Relaxed structures: I4/mcm Mo5Si3(100) on I4/mmm VNi3(001)

1 cell of Mo5Si3(100) on 4 of VNi3(001), with [001] along [110]; the film is strained by +2.3% and +0.7% in the plane and −0.8% along its normal. The learned potential PET-MAD placed the film on the substrate, for up to three pairs of terminations. DFT then relaxed up to 6 Å on each side of the interface, with the rest of the substrate held and the rest of the film rigid, and the same atoms of each slab alone.

The interface (30 Mo, 48 Ni, 18 Si and 16 V atoms), relaxed in r2SCAN+rVV10:
112
Lattice="3.484 3.484 0 -6.968 6.968 0 0 0 40.32" pbc="T T F"
Ni 0.002 1.743 6.574
Ni -1.741 3.484 6.574
Ni 1.743 3.484 6.574
Ni -3.482 5.227 6.574
Ni 0.002 5.227 6.574
Ni -5.224 6.968 6.574
Ni -1.741 6.968 6.574
Ni -3.482 8.711 6.574
Ni 0 0 8.228
V -1.741 1.743 8.221
V 1.743 1.743 8.221
Ni -3.484 3.484 8.228
Ni 0 3.484 8.228
V -5.225 5.227 8.221
V -1.741 5.227 8.221
Ni -3.484 6.968 8.228
Ni 0.001 1.741 10.016
Ni -1.741 3.484 10.016
Ni 1.743 3.484 10.016
Ni -3.483 5.225 10.016
Ni 0.001 5.225 10.016
Ni -5.225 6.968 10.016
Ni -1.741 6.968 10.016
Ni -3.483 8.709 10.016
V 0 0 11.772
Ni -1.742 1.742 11.772
Ni 1.742 1.742 11.772
V -3.484 3.484 11.772
V 0 3.484 11.772
Ni -5.226 5.226 11.772
Ni -1.742 5.226 11.772
V -3.484 6.968 11.772
Ni 0 1.742 13.549
Ni -1.742 3.484 13.549
Ni 1.742 3.484 13.549
Ni -3.484 5.226 13.549
Ni 0 5.226 13.549
Ni -5.226 6.968 13.549
Ni -1.742 6.968 13.549
Ni -3.484 8.71 13.549
V -1.723 1.723 15.293
V 1.736 1.748 15.338
Ni -3.507 3.507 15.308
Ni 0.023 3.461 15.309
V -5.22 5.22 15.338
V -1.762 5.245 15.293
Ni -6.965 6.966 15.339
Ni -3.486 6.97 15.339
Ni -1.742 3.484 17.001
Ni 0 5.226 17
Ni -0.009 1.725 17.143
Ni 1.76 3.495 17.143
Ni -3.474 5.243 17.143
Ni -5.226 6.968 17.089
Ni -1.76 6.957 17.143
Ni -3.484 8.71 17.088
V -3.382 3.382 18.667
V -0.101 3.587 18.667
Ni -5.096 8.583 18.894
Ni -1.871 8.837 18.895
V -0.046 0.048 18.981
V -3.438 6.92 18.981
Ni -1.68 1.682 19.261
Ni -1.803 5.287 19.261
Mo 0.739 2.745 20.673
Mo -4.223 4.223 20.674
Si -1.742 3.485 20.862
Si 0 5.226 20.862
Mo -5.226 6.968 21.123
Mo -3.484 8.71 21.123
Mo -1.036 1.037 21.896
Mo -2.447 5.931 21.897
Si 1.487 1.998 22.83
Si -4.97 4.971 22.83
Mo -3.105 3.105 23.151
Mo -0.378 3.862 23.151
Mo -6.68 6.681 23.747
Mo -3.771 7.255 23.748
Si 2.005 4.957 24.314
Si -2.005 5.494 24.314
Mo 1.034 2.451 25.189
Mo -4.516 4.517 25.189
Mo -1.741 3.482 25.888
Mo -0.001 5.225 25.898
Si -5.225 6.97 25.893
Si -3.483 8.712 25.89
Mo 2.793 4.173 26.619
Mo -2.792 6.28 26.619
Si 0.295 3.16 27.489
Si -3.78 3.803 27.487
Mo -4.886 8.375 28.045
Mo -2.078 9.044 28.041
Mo -2.076 2.078 28.52
Mo -1.406 4.892 28.518
Si 3.184 3.776 29.046
Si -3.189 6.669 29.046
Mo -4.201 4.204 29.949
Mo 0.72 2.768 29.952
Si -1.74 3.488 30.632
Si 0.001 5.232 30.631
Mo -5.23 6.967 30.67
Mo -3.487 8.708 30.671
Mo -1.034 1.038 31.353
Mo -2.45 5.934 31.356
Si 1.438 2.035 32.37
Si -1.445 8.404 32.365
Mo -3.115 3.13 32.721
Mo -0.351 3.854 32.718
Mo -3.77 7.238 33.105
Mo -3.209 10.161 33.104
Si -1.47 1.485 33.792
Si -1.993 5.494 33.799

The strained slab of I4/mcm Mo5Si3(100) alone (30 Mo and 18 Si atoms), relaxed in r2SCAN+rVV10:
48
Lattice="3.484 3.484 0 -6.968 6.968 0 0 0 26.88" pbc="T T F"
Mo 0.698 2.783 6.934
Mo -0.7 7.665 6.934
Si -1.743 3.483 7.095
Si 0 5.224 7.095
Mo -5.226 6.967 7.468
Mo -3.483 8.709 7.467
Mo -1.039 1.039 8.045
Mo -2.443 5.926 8.046
Si 1.478 2.006 9.052
Si -4.96 4.96 9.053
Mo -0.357 3.839 9.375
Mo 0.357 6.609 9.376
Mo -6.68 6.68 9.984
Mo -3.771 7.255 9.984
Si 2.017 4.944 10.501
Si -2.018 5.504 10.501
Mo 1.036 2.447 11.406
Mo -4.519 4.519 11.406
Mo -1.741 3.481 12.092
Mo -0.001 5.223 12.102
Si -5.226 6.968 12.098
Si -3.483 8.71 12.095
Mo 2.793 4.172 12.823
Mo -2.793 6.278 12.823
Si 0.295 3.159 13.693
Si -3.78 3.802 13.692
Mo -4.886 8.373 14.25
Mo -2.078 9.043 14.246
Mo -2.077 2.077 14.724
Mo -1.406 4.891 14.723
Si 3.184 3.775 15.25
Si -3.189 6.668 15.25
Mo 0.72 2.767 16.157
Mo -4.201 4.202 16.153
Si -1.74 3.487 16.837
Si 0.001 5.231 16.836
Mo -5.23 6.966 16.874
Mo -3.487 8.707 16.875
Mo -1.035 1.037 17.558
Mo -2.45 5.933 17.56
Si 1.438 2.034 18.575
Si -1.445 8.403 18.57
Mo -3.116 3.129 18.925
Mo -0.351 3.852 18.922
Mo -3.771 7.236 19.309
Mo -3.209 10.16 19.309
Si -1.47 1.483 19.996
Si -1.993 5.492 20.003

The interface (30 Mo, 48 Ni, 18 Si and 16 V atoms), relaxed in r2SCAN+rVV10:
112
Lattice="3.484 3.484 0 -6.968 6.968 0 0 0 40.32" pbc="T T F"
Ni 0.002 1.743 6.755
Ni -1.741 3.484 6.755
Ni 1.743 3.484 6.755
Ni -3.482 5.227 6.755
Ni 0.002 5.227 6.755
Ni -5.224 6.968 6.755
Ni -1.741 6.968 6.755
Ni -3.482 8.711 6.755
Ni 0 0 8.409
V -1.741 1.743 8.402
V 1.743 1.743 8.402
Ni -3.484 3.484 8.409
Ni 0 3.484 8.409
V -5.225 5.227 8.402
V -1.741 5.227 8.402
Ni -3.484 6.968 8.409
Ni 0.001 1.741 10.197
Ni -1.741 3.484 10.197
Ni 1.743 3.484 10.197
Ni -3.483 5.225 10.197
Ni 0.001 5.225 10.197
Ni -5.225 6.968 10.197
Ni -1.741 6.968 10.197
Ni -3.483 8.709 10.197
V 0 0 11.953
Ni -1.742 1.742 11.953
Ni 1.742 1.742 11.953
V -3.484 3.484 11.953
V 0 3.484 11.953
Ni -5.226 5.226 11.953
Ni -1.742 5.226 11.953
V -3.484 6.968 11.953
Ni 0 1.742 13.73
Ni -1.742 3.484 13.73
Ni 1.742 3.484 13.73
Ni -3.484 5.226 13.73
Ni 0 5.226 13.73
Ni -5.226 6.968 13.73
Ni -1.742 6.968 13.73
Ni -3.484 8.71 13.73
V -1.742 1.742 15.52
V 1.706 1.74 15.487
Ni -3.458 3.487 15.506
Ni 0 3.484 15.539
Ni 3.458 3.481 15.506
V -5.226 5.226 15.479
V -1.706 5.227 15.487
Ni -3.484 6.968 15.486
Ni -3.45 5.246 17.233
Ni -5.264 6.959 17.235
Ni -1.705 6.976 17.234
Ni -3.519 8.69 17.233
Ni -0.034 1.706 17.33
Ni -1.725 3.509 17.306
Ni 1.724 3.458 17.306
Ni 0.033 5.261 17.33
Ni -5.226 5.226 18.898
V -0.001 3.484 19.014
V -3.485 6.968 18.982
V -3.426 3.727 19.069
Ni -1.735 5.301 19.113
Ni -5.236 8.635 19.114
V -3.542 10.206 19.071
Ni 1.741 5.225 19.23
Si 0.141 1.566 20.656
Si -0.146 5.401 20.657
Mo -4.966 6.657 21.063
Mo -2.006 7.28 21.062
Mo -1.496 3.27 21.468
Mo 1.49 3.697 21.468
Si -3.195 5.011 21.872
Si -3.776 8.926 21.871
Mo 0.699 1.08 22.99
Mo -0.705 5.886 22.991
Si -0.003 3.484 23.61
Si 1.739 5.226 23.602
Mo -3.486 6.968 23.623
Mo -1.743 8.709 23.626
Mo 2.462 2.796 24.329
Mo -2.467 4.172 24.33
Si -1.46 6.678 25.242
Si -5.513 7.256 25.241
Mo -0.339 2.075 25.764
Mo 0.337 4.89 25.768
Mo -3.822 5.561 26.242
Mo -3.151 8.375 26.241
Si 2.032 3.16 26.796
Si -2.041 3.801 26.796
Mo -1.053 6.28 27.666
Mo -5.92 7.655 27.666
Mo -0.005 3.482 28.399
Mo 1.739 5.223 28.389
Si -3.486 6.969 28.391
Si -1.745 8.711 28.394
Mo -2.792 4.533 29.089
Mo -4.182 9.403 29.088
Si 0.29 1.442 30.015
Si -0.295 5.521 30.013
Mo -4.907 6.649 30.509
Mo -2.062 7.289 30.507
Mo -1.368 3.107 31.082
Mo 1.364 3.862 31.084
Si -3.197 4.94 31.464
Si -3.772 8.999 31.463
Mo 0.682 1.058 32.483
Mo -0.686 5.909 32.479
Mo -5.225 5.229 33.011
Mo -3.487 6.971 33.006
Si -0.002 3.482 33.34
Si 1.738 5.228 33.34
Mo 2.473 2.746 33.613
Mo -2.482 4.221 33.611

The strained slab of I4/mcm Mo5Si3(100) alone (30 Mo and 18 Si atoms), relaxed in r2SCAN+rVV10:
48
Lattice="3.484 3.484 0 -6.968 6.968 0 0 0 26.88" pbc="T T F"
Si 0.223 1.51 6.867
Si -0.23 5.449 6.868
Mo -4.996 6.729 7.548
Mo -1.98 7.196 7.548
Mo -1.413 3.147 7.948
Mo 1.406 3.811 7.949
Si -3.212 4.949 8.318
Si -3.758 8.981 8.318
Mo 0.698 1.036 9.312
Mo -0.704 5.922 9.313
Si -0.004 3.48 10.025
Si 1.738 5.221 10.024
Mo -3.486 6.964 10.01
Mo -1.744 8.706 10.01
Mo 2.437 2.779 10.726
Mo -2.443 4.18 10.728
Si -1.45 6.671 11.617
Si -5.523 7.256 11.616
Mo -0.34 2.071 12.15
Mo 0.336 4.886 12.154
Mo -3.823 5.557 12.629
Mo -3.152 8.371 12.627
Si 2.031 3.157 13.182
Si -2.041 3.797 13.182
Mo -1.054 6.276 14.052
Mo -5.921 7.651 14.052
Mo -0.005 3.478 14.785
Mo 1.739 5.219 14.775
Si -3.487 6.965 14.777
Si -1.745 8.707 14.781
Mo -2.792 4.529 15.475
Mo -4.183 9.399 15.474
Si 0.289 1.438 16.401
Si -0.296 5.517 16.399
Mo -4.907 6.645 16.895
Mo -2.063 7.285 16.894
Mo -1.368 3.103 17.468
Mo 1.363 3.858 17.47
Si -3.198 4.936 17.85
Si -3.773 8.995 17.849
Mo 0.682 1.054 18.869
Mo -0.686 5.905 18.865
Mo -3.488 6.967 19.392
Mo -1.742 8.709 19.398
Si -0.003 3.478 19.726
Si 1.738 5.224 19.727
Mo 2.473 2.742 19.999
Mo -2.483 4.217 19.997

The interface (30 Mo, 48 Ni, 18 Si and 16 V atoms), relaxed in r2SCAN+rVV10:
112
Lattice="3.484 3.484 0 -6.968 6.968 0 0 0 40.32" pbc="T T F"
V 0.002 0.002 6.758
Ni -1.742 1.743 6.807
Ni 1.742 1.743 6.807
V -3.483 3.486 6.758
V 0.002 3.486 6.758
Ni -5.226 5.227 6.807
Ni -1.742 5.227 6.807
V -3.483 6.97 6.758
Ni 0 1.742 8.519
Ni -1.742 3.484 8.519
Ni 1.742 3.484 8.519
Ni -3.483 5.226 8.519
Ni 0 5.226 8.519
Ni -5.226 6.968 8.519
Ni -1.742 6.968 8.519
Ni -3.484 8.71 8.519
Ni 0.001 0.001 10.302
V 1.74 1.743 10.316
Ni -3.483 3.486 10.302
Ni 0.001 3.486 10.302
V -1.744 5.227 10.316
V 1.74 5.227 10.316
Ni -3.483 6.97 10.302
V -1.744 8.711 10.316
Ni 0 1.742 12.071
Ni -1.742 3.484 12.071
Ni 1.742 3.484 12.071
Ni -3.484 5.226 12.071
Ni 0 5.226 12.071
Ni -5.226 6.968 12.071
Ni -1.742 6.968 12.071
Ni -3.484 8.71 12.071
V 0 0 13.848
Ni -1.742 1.742 13.848
Ni 1.742 1.742 13.848
V -3.484 3.484 13.848
V 0 3.484 13.848
Ni -5.226 5.226 13.848
Ni -1.742 5.226 13.848
V -3.484 6.968 13.848
Ni 0 1.742 15.613
Ni -1.755 3.496 15.619
Ni 1.742 3.484 15.613
Ni -3.484 5.226 15.648
Ni -0.013 5.238 15.619
Ni -5.213 6.955 15.619
Ni -1.742 6.968 15.648
Ni -3.471 8.697 15.619
V -1.742 1.741 17.324
V 1.741 1.742 17.324
Ni -3.49 3.489 17.448
Ni -0.031 3.515 17.384
V -5.24 5.24 17.413
V -1.728 5.212 17.413
Ni -6.937 6.936 17.384
Ni -3.478 6.962 17.448
Ni 0 1.741 19.017
Ni 1.742 3.484 19.017
Ni -1.734 3.405 19.174
Ni -3.484 5.225 19.2
Ni 0.078 5.218 19.175
Ni -5.234 7.045 19.175
Ni -1.742 6.967 19.2
Ni -3.562 8.717 19.174
Si -1.611 5.094 20.607
Si -1.873 8.84 20.608
Mo 0.282 3.202 21.071
Mo 3.202 3.765 21.071
Mo -3.278 6.761 21.467
Mo -0.207 7.173 21.467
Si -1.977 1.977 21.952
Si -4.991 8.474 21.952
Mo -1.041 4.524 22.951
Mo -2.444 9.41 22.952
Si -3.485 5.225 23.591
Si -1.743 6.967 23.592
Mo 0 1.741 23.662
Mo 1.742 3.483 23.662
Mo 0.69 6.276 24.346
Mo -4.175 7.659 24.347
Si -0.3 3.781 25.239
Si -6.669 6.668 25.239
Mo -4.888 4.89 25.765
Mo -2.08 5.559 25.761
Mo -1.407 1.407 26.238
Mo 1.406 2.077 26.239
Si 0.292 6.644 26.793
Si -3.781 7.285 26.793
Mo -0.692 4.17 27.663
Mo -6.278 6.279 27.663
Si -0.001 1.743 28.391
Si 1.742 3.485 28.388
Mo -3.485 5.223 28.386
Mo -1.745 6.965 28.396
Mo 1.045 5.919 29.085
Mo -4.532 8.016 29.085
Si -1.45 4.926 30.012
Si -5.52 5.52 30.01
Mo -0.318 0.32 30.504
Mo 0.321 3.164 30.506
Mo -3.86 3.861 31.081
Mo -3.108 6.591 31.078
Si -2.028 2.031 31.459
Si -4.937 8.423 31.46
Mo -1.058 4.541 32.479
Mo -2.426 9.393 32.475
Mo 0.003 1.744 33.008
Mo 1.741 3.486 33.003
Si -3.486 5.227 33.337
Si -1.743 6.965 33.337
Mo 0.733 6.229 33.61
Mo -4.223 7.705 33.608
